Relaxed structures from a DFT study of perovskite SrTiO3 with 1 N for O and 1 F for O in 4 formula units; lowest arrangement found, stress-free

They can include metastable forms, forms that only their symmetry keeps from distorting, and reference structures, such as a clean host or a free molecule. Many lattices were held, and may come from another functional. Learned potentials proposed many of the starting structures, and made any amorphous part.

A crystal, started in the perovskite structure (1 F, 1 N, 10 O, 4 Sr and 4 Ti atoms), loosely relaxed in PBEsol with the lattice free:
20
Lattice="3.8787 3.8683 -0.009 3.8815 -3.8711 -0.0042 0.0134 0.0049 -7.9711" pbc="T T T"
O 5.874 -1.75 -7.879
Sr 0.071 0.058 -7.931
Sr 3.956 0.062 -7.943
F 5.924 1.817 -7.889
O 2.187 0.046 -6.078
Ti 5.879 -1.868 -6.03
O 3.957 2.153 -5.968
O 3.954 -2.059 -5.921
O 5.731 0.048 -5.804
Ti 2 -1.85 -5.74
Sr 3.909 -3.797 -3.954
N 1.988 -1.748 -3.903
Sr 3.96 0.07 -3.939
O 2.032 1.852 -3.866
Ti 2.002 -1.854 -2.075
O 6.022 0.047 -1.993
Ti 2.005 1.989 -1.987
O 3.95 -1.765 -1.869
O 3.955 1.854 -1.822
O 1.898 0.042 -1.7

A crystal, started in the perovskite structure (Sr4Ti4NO10F), loosely relaxed in PBEsol with the lattice free:
{"group": "Pm", "cell": {"a": 5.546, "b": 7.783, "c": 5.55, "beta": 91.46}, "sites": [["F", "1b", 0.2884, 0.5, 0.2968], ["N", "1b", 0.7147, 0.5, 0.7218], ["O", "1a", 0.2249, 0, 0.2403], ["O", "1a", 0.2602, 0, 0.7409], ["O", "1a", 0.7249, 0, 0.2769], ["O", "1a", 0.7576, 0, 0.7754], ["O", "1b", 0.2148, 0.5, 0.79], ["O", "1b", 0.7839, 0.5, 0.2207], ["O", "2c", 0.0039, 0.2499, 0.4997], ["O", "2c", 0.4878, 0.2498, 0.0162], ["Sr", "2c", 0.0009, 0.2481, 0.9989], ["Sr", "2c", 0.4949, 0.2417, 0.4954], ["Ti", "1a", 0.0038, 0, 0.4896], ["Ti", "1a", 0.5031, 0, 0.994], ["Ti", "1b", 0.5138, 0.5, 0.9773], ["Ti", "1b", 0.9705, 0.5, 0.5196]]}

A crystal, started in the perovskite structure (1 F, 1 N, 10 O, 4 Sr and 4 Ti atoms), relaxed in PBEsol with the lattice free:
20
Lattice="3.8735 3.9739 0.0009 3.871 -3.9714 -0.0004 -0.0006 -0.0015 -7.7837" pbc="T T T"
Ti 1.887 -1.838 -5.84
O 3.881 -1.731 -5.832
N 1.679 -0.019 -5.843
F 6.13 -0.012 -5.836
O 3.881 1.689 -5.848
Ti 1.892 1.794 -5.84
O 5.823 -1.922 -3.892
Sr 3.861 -0.052 -3.879
O 5.805 1.928 -3.892
Sr 7.698 -0.043 -3.828
O 3.867 -2.109 -1.957
O 5.664 0.016 -1.951
O 2.057 0.025 -1.945
Ti 1.916 1.904 -1.948
Ti 5.773 1.885 -1.946
O 3.871 2.149 -1.94
Sr 7.696 -0.042 -0.066
O 5.806 -1.915 -0.004
Sr 3.861 -0.054 -0.016
O 5.823 1.922 -0.003

A crystal, started in the perovskite structure (Sr4Ti4NO10F), relaxed in r2SCAN+rVV10 with the lattice free:
{"group": "Pm", "cell": {"a": 5.555, "b": 7.792, "c": 5.558, "beta": 91.32}, "sites": [["F", "1b", 0.2122, 0.5, 0.2158], ["N", "1b", 0.7774, 0.5, 0.7819], ["O", "1a", 0.2391, 0, 0.7621], ["O", "1a", 0.2653, 0, 0.2621], ["O", "1a", 0.7415, 0, 0.7367], ["O", "1a", 0.7648, 0, 0.2358], ["O", "1b", 0.2773, 0.5, 0.7208], ["O", "1b", 0.7158, 0.5, 0.2824], ["O", "2c", 0.0074, 0.2496, 0.4916], ["O", "2c", 0.491, 0.2498, 0.0083], ["Sr", "2c", 0.0011, 0.2423, 0.0115], ["Sr", "2c", 0.4945, 0.2477, 0.5061], ["Ti", "1a", 0.4923, 0, 0.0156], ["Ti", "1a", 0.9932, 0, 0.5123], ["Ti", "1b", 0.5244, 0.5, 0.9863], ["Ti", "1b", 0.9807, 0.5, 0.5294]]}

A crystal, started in the perovskite structure (Sr4Ti4NO10F), relaxed in LDA with the lattice free:
{"group": "Pm", "cell": {"a": 5.484, "b": 7.725, "c": 5.485, "beta": 91.16}, "sites": [["F", "1b", 0.2028, 0.5, 0.2071], ["N", "1b", 0.7831, 0.5, 0.7879], ["O", "1a", 0.2328, 0, 0.7692], ["O", "1a", 0.2694, 0, 0.2701], ["O", "1a", 0.7345, 0, 0.7338], ["O", "1a", 0.77, 0, 0.2314], ["O", "1b", 0.2836, 0.5, 0.7143], ["O", "1b", 0.7089, 0.5, 0.2891], ["O", "2c", 0.0074, 0.2498, 0.4913], ["O", "2c", 0.4895, 0.2499, 0.0096], ["Sr", "2c", 0.0017, 0.2414, 0.0098], ["Sr", "2c", 0.4966, 0.2475, 0.5064], ["Ti", "1a", 0.4947, 0, 0.0131], ["Ti", "1a", 0.9963, 0, 0.509], ["Ti", "1b", 0.5233, 0.5, 0.9883], ["Ti", "1b", 0.9827, 0.5, 0.5282]]}
